Relaxed surfaces of Ni2TaSe3 (P21/m)

Miller indices refer to the conventional cell with roughly a = 7.3 Å, b = 3.6 Å, c = 10.0 Å, beta = 107.4°. A slab's termination, or an adsorbate's site, needn't be the most stable one. Unless it was free, the lattice is the bulk crystal's, which may come from another functional.

A (10-1) slab (16 Ni, 24 Se and 8 Ta atoms), relaxed in r2SCAN+rVV10:
48
Lattice="7.0564 0 0 3.5314 10.3628 0 0 0 24.6792" pbc="T T F"
Se 2.646 4.581 7.401
Se 6.174 4.581 7.401
Se 0.883 1.118 7.456
Se 4.411 1.118 7.456
Se 4.41 7.895 7.647
Se 7.938 7.895 7.647
Ni 4.41 3.347 8.391
Ni 7.939 3.347 8.391
Ta 4.411 5.823 9.043
Ta 7.939 5.823 9.043
Ni 6.172 7.91 9.19
Ni 9.701 7.91 9.19
Ni 4.416 9.785 9.156
Ni 7.945 9.785 9.156
Ta 2.647 1.511 9.296
Ta 6.175 1.511 9.296
Ni 2.647 3.998 9.961
Ni 6.175 3.998 9.961
Se 6.179 9.8 10.694
Se 9.707 9.8 10.694
Se 4.411 2.748 10.923
Se 7.939 2.748 10.923
Se 2.647 6.22 10.891
Se 6.175 6.22 10.891
Se 2.647 1.529 13.756
Se 6.175 1.529 13.756
Se 4.415 8.42 13.788
Se 7.943 8.42 13.788
Se 4.411 4.84 13.985
Se 7.939 4.84 13.985
Ni 0.883 0.279 14.718
Ni 4.411 0.279 14.718
Ta 4.411 2.766 15.383
Ta 7.94 2.766 15.383
Ni 2.645 4.855 15.523
Ni 6.173 4.855 15.523
Ni 4.417 6.729 15.489
Ni 7.946 6.729 15.489
Ta 6.179 8.817 15.636
Ta 9.707 8.817 15.636
Ni 2.648 0.93 16.288
Ni 6.176 0.93 16.288
Se 2.652 6.745 17.032
Se 6.18 6.745 17.032
Se 2.648 3.159 17.223
Se 6.176 3.159 17.223
Se 4.415 10.059 17.278
Se 7.944 10.059 17.278
